Relaxed structures: P-4m2 AlInP2(001) [zincblende (100)] on Cmc21 SrBi2Ta2O9(100)

2 cells of AlInP2(001) on 1 of SrBi2Ta2O9(100), with [110] along [001]; the film is strained by −2.2% and −2.4% in the plane and +2.5% along its normal. The learned potential PET-MAD placed the film on the substrate, for up to three pairs of terminations. DFT then relaxed up to 6 Å on each side of the interface, with the rest of the substrate held and the rest of the film rigid, and the same atoms of each slab alone.

The interface (8 Al, 8 Bi, 8 In, 36 O, 16 P, 4 Sr and 8 Ta atoms), relaxed in r2SCAN+rVV10:
88
Lattice="5.518 0 0 0 5.5331 0 0 0 61.44" pbc="T T F"
O 1.393 0.342 6.704
O 4.155 5.213 6.704
Bi 5.297 0.95 7.813
Bi 2.537 4.596 7.801
O 2.872 0.779 9.114
O 0.115 4.758 9.114
Ta 2.834 1.353 10.915
O 4.294 2.709 10.854
O 1.533 2.82 10.86
Ta 0.074 4.178 10.914
O 1.445 0.042 11.374
O 4.205 5.49 11.375
Sr 0.034 1.392 12.992
O 2.891 1.611 12.992
O 0.132 3.922 12.992
Sr 2.792 4.141 12.992
O 1.41 0.084 14.704
O 4.169 5.449 14.704
Ta 2.833 1.373 15.093
O 4.364 2.648 15.093
O 1.605 2.885 15.093
Ta 0.073 4.16 15.093
O 2.911 1.032 16.942
O 0.152 4.501 16.942
Bi 5.305 1.216 17.936
Bi 2.546 4.317 17.936
O 4.055 2.712 19.148
O 1.296 2.821 19.148
O 1.296 0.055 19.213
O 4.055 5.478 19.213
Bi 2.546 1.55 20.424
Bi 5.305 3.983 20.424
O 0.152 1.734 21.419
O 2.911 3.799 21.419
O 1.605 0.118 23.268
Ta 0.073 1.393 23.267
Ta 2.833 4.14 23.267
O 4.364 5.415 23.268
O 4.169 2.682 23.656
O 1.41 2.851 23.656
O 0.132 1.156 25.369
Sr 2.792 1.375 25.369
Sr 0.034 4.158 25.369
O 2.891 4.378 25.369
O 4.196 2.703 27.041
O 1.413 2.823 27.019
O 1.546 0.054 27.466
Ta 0.109 1.392 27.457
Ta 2.877 4.112 27.467
O 4.34 5.444 27.508
O 0.106 1.908 29.305
O 2.702 3.677 29.265
Bi 0.454 3.929 29.881
O 4.381 4.116 31.435
Bi 3.208 2.329 31.703
O 1.364 3.32 31.738
In 0.062 4.268 33.213
P 1.516 0.484 34.067
P 3.888 2.808 34.277
Al 5.453 1.491 35.519
Al 2.59 4.424 35.495
P 1.236 2.986 36.824
P 4.039 0.158 36.86
In 2.634 1.583 38.402
In 5.398 4.322 38.449
P 1.258 0.184 40.009
P 4.017 2.951 40.009
Al 5.396 1.566 41.34
Al 2.637 4.332 41.34
P 4.013 0.186 42.669
P 1.254 2.952 42.669
In 2.635 1.57 44.254
In 5.394 4.336 44.254
P 1.258 0.184 45.838
P 4.017 2.951 45.838
Al 5.396 1.566 47.169
Al 2.637 4.332 47.169
P 4.013 0.186 48.499
P 1.254 2.952 48.499
In 2.635 1.57 50.084
In 5.394 4.336 50.084
P 1.274 0.197 51.664
P 4.002 2.939 51.662
Al 5.394 1.566 53.016
Al 2.635 4.33 53.023
P 0.976 3.225 54.408
P 4.289 5.447 54.409
In 2.627 1.564 54.754

The strained slab of P-4m2 AlInP2(001) [zincblende (100)] alone (8 Al, 8 In and 16 P atoms), relaxed in r2SCAN+rVV10:
32
Lattice="5.518 0 0 0 5.5331 0 0 0 34.56" pbc="T T F"
In 5.401 4.333 6.737
P 1.533 0.453 7.129
P 3.75 2.681 7.129
Al 5.401 1.567 8.524
Al 2.642 4.334 8.526
P 4.036 0.17 9.871
P 1.25 2.962 9.87
In 2.642 1.564 11.442
In 5.401 4.331 11.465
P 1.265 0.178 13.037
P 4.024 2.945 13.037
Al 5.404 1.56 14.368
Al 2.645 4.327 14.368
P 4.021 0.18 15.698
P 1.262 2.946 15.698
In 2.643 1.564 17.283
In 5.402 4.33 17.283
P 1.265 0.178 18.866
P 4.024 2.945 18.866
Al 5.404 1.56 20.198
Al 2.645 4.327 20.198
P 4.021 0.18 21.527
P 1.262 2.946 21.527
In 2.643 1.564 23.112
In 5.402 4.33 23.112
P 1.282 0.191 24.692
P 4.01 2.933 24.691
Al 5.402 1.56 26.044
Al 2.643 4.324 26.052
P 0.984 3.219 27.437
P 4.297 5.441 27.437
In 2.635 1.558 27.782
